Relaxed structures from a DFT study of atomic H adsorbed on TiN(111), with a full layer of F in the places of the next N

They can include metastable forms and reference structures, such as a clean host or a free molecule. Learned potentials proposed many of the starting structures, and made any amorphous part.

A slab (F12HN36O12Ti48), relaxed in r2SCAN+rVV10 with the first 48 atoms held:
109
Lattice="10.3475 0 0 -5.1737 8.9612 0 0 0 26" pbc="T T F"
O 1.725 0 5
O 6.898 0 5
O -0.862 1.494 5
O 4.311 1.494 5
O 1.725 2.987 5
O 6.898 2.987 5
O -0.862 4.481 5
O 4.311 4.481 5
O -3.449 5.974 5
O 1.725 5.974 5
O -0.862 7.468 5
O 4.311 7.468 5
Ti 3.449 0 5.95
Ti 8.623 0 5.95
Ti 0.862 1.494 5.95
Ti 6.036 1.494 5.95
Ti -1.725 2.987 5.95
Ti 3.449 2.987 5.95
Ti 0.862 4.481 5.95
Ti 6.036 4.481 5.95
Ti -1.725 5.974 5.95
Ti 3.449 5.974 5.95
Ti -4.311 7.468 5.95
Ti 0.862 7.468 5.95
N 0 0 7.17
N 5.174 0 7.17
N 2.587 1.494 7.17
N 7.761 1.494 7.17
N 0 2.987 7.17
N 5.174 2.987 7.17
N -2.587 4.481 7.17
N 2.587 4.481 7.17
N 0 5.974 7.17
N 5.174 5.974 7.17
N -2.587 7.468 7.17
N 2.587 7.468 7.17
Ti 1.725 0 8.389
Ti 6.898 0 8.389
Ti -0.862 1.494 8.389
Ti 4.311 1.494 8.389
Ti 1.725 2.987 8.389
Ti 6.898 2.987 8.389
Ti -0.862 4.481 8.389
Ti 4.311 4.481 8.389
Ti -3.449 5.974 8.389
Ti 1.725 5.974 8.389
Ti -0.862 7.468 8.389
Ti 4.311 7.468 8.389
N 3.454 0.002 9.635
N 8.627 0.002 9.626
N 0.873 1.484 9.617
N 6.039 1.497 9.618
N -1.713 2.991 9.626
N 3.456 2.986 9.628
N 0.855 4.483 9.62
N 6.041 4.492 9.621
N -1.722 5.978 9.629
N 3.446 5.974 9.622
N -4.31 7.467 9.622
N 0.85 7.472 9.621
Ti 0.031 2.968 10.848
Ti 2.57 7.471 10.849
Ti 0.012 0.004 10.864
Ti 5.184 0.009 10.871
Ti 2.583 1.499 10.874
Ti 7.755 1.504 10.874
Ti 5.203 3.002 10.86
Ti 2.565 4.476 10.868
Ti 7.761 4.47 10.861
Ti 0.009 5.971 10.883
Ti 5.167 5.976 10.855
Ti -2.596 7.468 10.873
N 6.906 3.022 12.048
N 1.698 5.978 12.046
N 6.896 0.006 12.057
N -0.844 1.493 12.09
N 4.32 1.471 12.124
N 1.72 2.97 12.052
N -0.885 4.525 12.136
N 4.317 4.478 12.09
N -3.435 5.973 12.06
N -0.857 7.465 12.127
N 4.312 7.452 12.083
N -3.441 8.956 12.096
Ti 6.112 1.535 13.147
Ti 0.899 1.492 13.177
Ti 3.415 2.987 13.164
Ti 8.609 2.989 13.153
Ti 0.898 4.459 13.151
Ti 6.071 4.495 13.179
Ti 3.374 5.959 13.152
Ti -4.287 7.452 13.194
Ti 0.913 7.477 13.18
Ti 3.435 8.948 13.159
Ti -1.757 8.895 13.275
Ti -1.852 6.153 13.393
F 5.372 0.132 14.366
F 7.806 1.495 14.424
F 0.005 2.982 14.387
F 5.177 2.995 14.377
F 7.808 4.388 14.448
F 2.585 4.467 14.435
F 0.079 5.9 14.357
F 4.994 5.921 14.373
H -3.286 6.597 14.374
F 2.616 7.468 14.436
F 5.17 8.956 14.4
F 2.602 1.514 14.456
F -1.586 7.647 14.791

A slab (F12HN36O12Ti48), relaxed in r2SCAN+rVV10 with the first 48 atoms held:
109
Lattice="10.3475 0 0 -5.1737 8.9612 0 0 0 26" pbc="T T F"
O 1.725 0 5
O 6.898 0 5
O -0.862 1.494 5
O 4.311 1.494 5
O 1.725 2.987 5
O 6.898 2.987 5
O -0.862 4.481 5
O 4.311 4.481 5
O -3.449 5.974 5
O 1.725 5.974 5
O -0.862 7.468 5
O 4.311 7.468 5
Ti 3.449 0 5.95
Ti 8.623 0 5.95
Ti 0.862 1.494 5.95
Ti 6.036 1.494 5.95
Ti -1.725 2.987 5.95
Ti 3.449 2.987 5.95
Ti 0.862 4.481 5.95
Ti 6.036 4.481 5.95
Ti -1.725 5.974 5.95
Ti 3.449 5.974 5.95
Ti -4.311 7.468 5.95
Ti 0.862 7.468 5.95
N 0 0 7.17
N 5.174 0 7.17
N 2.587 1.494 7.17
N 7.761 1.494 7.17
N 0 2.987 7.17
N 5.174 2.987 7.17
N -2.587 4.481 7.17
N 2.587 4.481 7.17
N 0 5.974 7.17
N 5.174 5.974 7.17
N -2.587 7.468 7.17
N 2.587 7.468 7.17
Ti 1.725 0 8.389
Ti 6.898 0 8.389
Ti -0.862 1.494 8.389
Ti 4.311 1.494 8.389
Ti 1.725 2.987 8.389
Ti 6.898 2.987 8.389
Ti -0.862 4.481 8.389
Ti 4.311 4.481 8.389
Ti -3.449 5.974 8.389
Ti 1.725 5.974 8.389
Ti -0.862 7.468 8.389
Ti 4.311 7.468 8.389
N 0.855 1.492 9.625
N 6.031 1.494 9.611
N -1.723 2.996 9.62
N 3.455 2.996 9.62
N 0.866 4.476 9.611
N 6.036 4.489 9.623
N -1.733 5.983 9.632
N 3.456 5.978 9.623
N -4.306 7.477 9.629
N 0.868 7.473 9.62
N -1.721 8.954 9.625
N 3.461 8.959 9.632
Ti 2.585 1.492 10.799
Ti 7.751 1.502 10.806
Ti 0.012 5.971 10.806
Ti 5.189 5.998 10.839
Ti 5.185 0.003 10.875
Ti -0.002 2.998 10.875
Ti 5.183 2.982 10.876
Ti 2.578 4.486 10.876
Ti 7.751 4.486 10.897
Ti -2.599 7.479 10.911
Ti 2.596 7.463 10.897
Ti -5.158 8.956 10.911
N 6.902 2.98 12.032
N 1.716 5.974 12.033
N 6.894 0.002 12.068
N -0.851 1.506 12.083
N 4.335 1.495 12.061
N 1.714 3.008 12.059
N -0.858 4.478 12.07
N 4.305 4.468 12.067
N -3.464 6.003 12.142
N -0.857 7.482 12.084
N 4.344 7.47 12.143
N -3.481 8.906 12.137
Ti 8.59 0.037 13.172
Ti 3.418 0.083 13.169
Ti 0.952 1.509 13.169
Ti 6.103 1.518 13.163
Ti 3.41 2.921 13.168
Ti 8.572 2.974 13.163
Ti 0.853 4.548 13.163
Ti 6.018 4.464 13.158
Ti 3.443 5.95 13.158
Ti -1.679 5.966 13.172
Ti 0.877 7.418 13.163
Ti 5.972 7.356 13.449
H 5.026 5.721 14.072
F 5.204 0.016 14.344
F -0.002 3.022 14.344
F -0.109 0.263 14.37
F 5.159 2.954 14.387
F -2.579 4.476 14.409
F 2.566 4.452 14.389
F -2.301 7.506 14.372
F 2.58 7.472 14.409
F 2.598 1.512 14.506
F 7.758 1.512 14.455
F 0.018 5.981 14.452
F 5.853 7.15 15.265

A slab (F12HN36O12Ti48), relaxed in rev-vdW-DF2 with the first 48 atoms held:
109
Lattice="10.362 0 0 -5.181 8.9737 0 0 0 26.0364" pbc="T T F"
O 1.727 0 5.007
O 6.908 0 5.007
O -0.863 1.496 5.007
O 4.317 1.496 5.007
O 1.727 2.991 5.007
O 6.908 2.991 5.007
O -0.863 4.487 5.007
O 4.317 4.487 5.007
O -3.454 5.982 5.007
O 1.727 5.982 5.007
O -0.863 7.479 5.007
O 4.317 7.479 5.007
Ti 3.454 0 5.958
Ti 8.635 0 5.958
Ti 0.863 1.496 5.958
Ti 6.045 1.496 5.958
Ti -1.727 2.991 5.958
Ti 3.454 2.991 5.958
Ti 0.863 4.487 5.958
Ti 6.045 4.487 5.958
Ti -1.727 5.982 5.958
Ti 3.454 5.982 5.958
Ti -4.317 7.479 5.958
Ti 0.863 7.479 5.958
N 0 0 7.18
N 5.181 0 7.18
N 2.591 1.496 7.18
N 7.772 1.496 7.18
N 0 2.991 7.18
N 5.181 2.991 7.18
N -2.591 4.487 7.18
N 2.591 4.487 7.18
N 0 5.982 7.18
N 5.181 5.982 7.18
N -2.591 7.479 7.18
N 2.591 7.479 7.18
Ti 1.727 0 8.401
Ti 6.908 0 8.401
Ti -0.863 1.496 8.401
Ti 4.317 1.496 8.401
Ti 1.727 2.991 8.401
Ti 6.908 2.991 8.401
Ti -0.863 4.487 8.401
Ti 4.317 4.487 8.401
Ti -3.454 5.982 8.401
Ti 1.727 5.982 8.401
Ti -0.863 7.479 8.401
Ti 4.317 7.479 8.401
N 3.459 0.001 9.649
N 8.639 0.002 9.64
N 0.874 1.488 9.632
N 6.047 1.498 9.633
N -1.716 2.994 9.64
N 3.46 2.989 9.643
N 0.856 4.489 9.635
N 6.048 4.495 9.635
N -1.725 5.987 9.643
N 3.451 5.982 9.636
N -4.316 7.478 9.637
N 0.852 7.482 9.635
Ti 0.011 0.004 10.878
Ti 5.189 0.007 10.885
Ti 2.588 1.498 10.887
Ti 7.768 1.504 10.884
Ti 0.025 2.976 10.864
Ti 5.205 3.003 10.876
Ti 2.571 4.482 10.879
Ti 7.772 4.477 10.872
Ti 0.006 5.981 10.894
Ti 5.175 5.982 10.87
Ti -2.597 7.479 10.887
Ti 2.575 7.48 10.864
N 6.909 0.005 12.076
N -0.846 1.494 12.104
N 4.327 1.475 12.139
N 1.725 2.976 12.072
N 6.918 3.025 12.071
N 4.324 4.485 12.106
N -3.441 5.981 12.067
N 1.701 5.985 12.066
N -0.861 7.473 12.141
N 4.313 7.462 12.098
N -3.447 8.964 12.117
N -0.888 4.534 12.154
Ti 0.897 1.495 13.196
Ti 6.117 1.532 13.168
Ti 3.425 2.991 13.185
Ti 8.627 2.992 13.175
Ti 0.894 4.467 13.172
Ti 6.078 4.507 13.198
Ti 3.387 5.966 13.172
Ti 0.907 7.49 13.196
Ti 6.055 7.454 13.202
Ti 3.445 8.963 13.18
Ti -1.752 8.922 13.282
Ti -1.85 6.144 13.393
F 5.379 0.126 14.406
F 0.006 2.985 14.426
F 5.186 3.001 14.412
F 0.074 5.915 14.394
F 4.996 5.931 14.42
H -3.298 6.573 14.368
F 5.185 8.964 14.435
F 2.603 1.518 14.487
F 7.816 1.496 14.456
F 7.821 4.39 14.484
F 2.585 4.472 14.465
F 2.613 7.478 14.464
F -1.641 7.668 14.806

A slab (F12HN36O12Ti48), relaxed in vdW-DF2 with the first 48 atoms held:
109
Lattice="10.6041 0 0 -5.3021 9.1834 0 0 0 26.6448" pbc="T T F"
O 1.768 0 5.124
O 7.069 0 5.124
O -0.883 1.531 5.124
O 4.418 1.531 5.124
O 1.768 3.061 5.124
O 7.069 3.061 5.124
O -0.883 4.592 5.124
O 4.418 4.592 5.124
O -3.535 6.122 5.124
O 1.768 6.122 5.124
O -0.883 7.653 5.124
O 4.418 7.653 5.124
Ti 3.534 0 6.098
Ti 8.837 0 6.098
Ti 0.883 1.531 6.098
Ti 6.186 1.531 6.098
Ti -1.768 3.061 6.098
Ti 3.534 3.061 6.098
Ti 0.883 4.592 6.098
Ti 6.186 4.592 6.098
Ti -1.768 6.122 6.098
Ti 3.534 6.122 6.098
Ti -4.418 7.653 6.098
Ti 0.883 7.653 6.098
N 0 0 7.348
N 5.302 0 7.348
N 2.651 1.531 7.348
N 7.953 1.531 7.348
N 0 3.061 7.348
N 5.302 3.061 7.348
N -2.651 4.592 7.348
N 2.651 4.592 7.348
N 0 6.122 7.348
N 5.302 6.122 7.348
N -2.651 7.653 7.348
N 2.651 7.653 7.348
Ti 1.768 0 8.597
Ti 7.069 0 8.597
Ti -0.883 1.531 8.597
Ti 4.418 1.531 8.597
Ti 1.768 3.061 8.597
Ti 7.069 3.061 8.597
Ti -0.883 4.592 8.597
Ti 4.418 4.592 8.597
Ti -3.535 6.122 8.597
Ti 1.768 6.122 8.597
Ti -0.883 7.653 8.597
Ti 4.418 7.653 8.597
N 3.539 0 9.87
N 8.84 0.002 9.86
N 0.897 1.518 9.853
N 6.189 1.533 9.854
N -1.758 3.065 9.86
N 3.539 3.06 9.862
N 0.877 4.594 9.857
N 6.193 4.606 9.858
N -1.765 6.126 9.865
N 3.531 6.121 9.856
N -4.417 7.652 9.86
N 0.868 7.657 9.859
Ti 0.006 0.005 11.132
Ti 5.307 0.015 11.145
Ti 2.653 1.536 11.146
Ti 7.953 1.541 11.143
Ti 0.029 3.037 11.09
Ti 5.325 3.078 11.101
Ti -2.646 4.582 11.137
Ti 2.632 4.588 11.138
Ti 5.29 6.127 11.131
Ti -2.655 7.65 11.126
Ti 2.635 7.655 11.096
Ti 0.004 6.114 11.158
N 7.074 0.008 12.362
N -0.871 1.53 12.382
N 4.42 1.503 12.417
N 1.766 3.048 12.364
N 7.081 3.09 12.354
N -0.907 4.633 12.423
N 4.418 4.589 12.379
N -3.516 6.119 12.374
N 1.744 6.125 12.351
N -0.883 7.648 12.437
N 4.418 7.638 12.378
N -3.524 9.18 12.407
Ti 0.897 1.537 13.497
Ti 6.235 1.58 13.465
Ti -1.754 3.072 13.472
Ti 3.532 3.056 13.483
Ti 0.889 4.568 13.47
Ti 6.198 4.592 13.495
Ti 3.467 6.117 13.473
Ti -4.384 7.636 13.52
Ti 0.936 7.664 13.5
Ti 3.531 9.156 13.482
Ti -1.804 9.102 13.616
Ti -1.913 6.338 13.763
F 5.516 0.129 14.71
F 7.994 1.538 14.738
F 0.004 3.058 14.749
F 5.305 3.068 14.742
F 0.07 6.054 14.704
F 5.126 6.059 14.715
H -3.371 6.803 14.735
F 5.305 9.174 14.747
F 2.654 1.554 14.78
F 7.982 4.51 14.772
F 2.639 4.575 14.752
F 2.675 7.652 14.781
F -1.641 7.867 15.191

A slab (F12HN36O12Ti48), relaxed in RPBE with the first 48 atoms held:
109
Lattice="10.4686 0 0 -5.2343 9.066 0 0 0 26.3042" pbc="T T F"
O 1.745 0 5.058
O 6.979 0 5.058
O -0.872 1.512 5.058
O 4.361 1.512 5.058
O 1.745 3.022 5.058
O 6.979 3.022 5.058
O -0.872 4.533 5.058
O 4.361 4.533 5.058
O -3.489 6.044 5.058
O 1.745 6.044 5.058
O -0.872 7.555 5.058
O 4.361 7.555 5.058
Ti 3.489 0 6.02
Ti 8.724 0 6.02
Ti 0.872 1.512 6.02
Ti 6.107 1.512 6.02
Ti -1.745 3.022 6.02
Ti 3.489 3.022 6.02
Ti 0.872 4.533 6.02
Ti 6.107 4.533 6.02
Ti -1.745 6.044 6.02
Ti 3.489 6.044 6.02
Ti -4.361 7.555 6.02
Ti 0.872 7.555 6.02
N 0 0 7.254
N 5.234 0 7.254
N 2.617 1.512 7.254
N 7.852 1.512 7.254
N 0 3.022 7.254
N 5.234 3.022 7.254
N -2.617 4.533 7.254
N 2.617 4.533 7.254
N 0 6.044 7.254
N 5.234 6.044 7.254
N -2.617 7.555 7.254
N 2.617 7.555 7.254
Ti 1.745 0 8.487
Ti 6.979 0 8.487
Ti -0.872 1.512 8.487
Ti 4.361 1.512 8.487
Ti 1.745 3.022 8.487
Ti 6.979 3.022 8.487
Ti -0.872 4.533 8.487
Ti 4.361 4.533 8.487
Ti -3.489 6.044 8.487
Ti 1.745 6.044 8.487
Ti -0.872 7.555 8.487
Ti 4.361 7.555 8.487
N 3.494 0.001 9.748
N 8.728 0.002 9.737
N 0.884 1.502 9.731
N 6.11 1.515 9.733
N -1.734 3.025 9.739
N 3.496 3.02 9.74
N 0.866 4.536 9.735
N 6.112 4.542 9.734
N -1.742 6.048 9.742
N 3.485 6.043 9.735
N -4.361 7.555 9.736
N 0.86 7.559 9.734
Ti 0.009 0.004 10.989
Ti 5.242 0.009 11
Ti 2.615 1.517 11
Ti 7.849 1.518 11
Ti 0.028 3.002 10.972
Ti 5.258 3.037 10.986
Ti 2.598 4.526 10.995
Ti 7.854 4.522 10.986
Ti 0.004 6.041 11.009
Ti 5.225 6.043 10.98
Ti -2.622 7.553 10.995
Ti 2.602 7.558 10.975
N 6.983 0.006 12.2
N -0.856 1.509 12.231
N 1.744 3.008 12.2
N 6.988 3.055 12.209
N 4.368 4.529 12.232
N -3.475 6.04 12.188
N 1.72 6.047 12.202
N 4.359 7.539 12.226
N 4.371 1.49 12.269
N -0.897 4.58 12.28
N -0.869 7.55 12.274
N -3.484 9.059 12.251
Ti 0.898 1.52 13.322
Ti 6.174 1.538 13.297
Ti -1.743 3.028 13.303
Ti 3.465 3.022 13.311
Ti 0.893 4.511 13.301
Ti 6.133 4.561 13.327
Ti 3.435 6.027 13.301
Ti -4.346 7.526 13.33
Ti 0.918 7.575 13.323
Ti 3.482 9.054 13.306
Ti -1.774 9.006 13.415
Ti -1.88 6.221 13.532
F 0.077 5.981 14.546
H -3.337 6.634 14.498
F 5.456 0.127 14.572
F 2.622 1.535 14.635
F 7.901 1.513 14.603
F 0.008 3.015 14.59
F 5.242 3.033 14.567
F 7.897 4.432 14.635
F 2.605 4.517 14.612
F 5.039 5.988 14.589
F 2.639 7.555 14.613
F -5.22 9.052 14.587
F -1.686 7.771 14.975
